Relaxed surfaces of HgMoTe2 (P63/mmc)

Miller indices refer to the conventional cell with roughly a = 3.5 Å, c = 20.1 Å. A slab's termination, or an adsorbate's site, needn't be the most stable one. Unless it was free, the lattice is the bulk crystal's, which may come from another functional.

A (0001) slab (2 Hg, 2 Mo and 4 Te atoms), relaxed in r2SCAN+rVV10 with the first 3 atoms held:
8
Lattice="3.5245 0 0 -1.7623 3.0523 0 0 0 31.3278" pbc="T T F"
Hg 0 0 14.074
Te 0 2.035 17.254
Mo 0 0 19.056
Te 1.762 1.017 7.293
Mo 0 0 9.092
Te 1.762 1.017 10.895
Te 0 2.035 20.857
Hg 0 0 24.006

A (0001) slab (4 Hg, 4 Mo and 8 Te atoms), relaxed in r2SCAN+rVV10:
16
Lattice="3.5245 0 0 0 6.1047 0 0 0 34.5081" pbc="T T F"
Hg 0 0.025 7.348
Te 0 2.021 10.472
Te 1.762 5.065 10.478
Mo 1.762 3.031 12.279
Mo 0 6.09 12.272
Te 0 2.015 14.08
Te 1.762 5.071 14.077
Hg 1.762 3.054 17.251
Hg 0 6.103 17.257
Te 1.762 1.037 20.428
Te 0 4.086 20.431
Mo 0 0.021 22.229
Mo 1.762 3.067 22.236
Te 1.762 1.031 24.036
Te 0 4.092 24.03
Hg 1.762 3.027 27.161
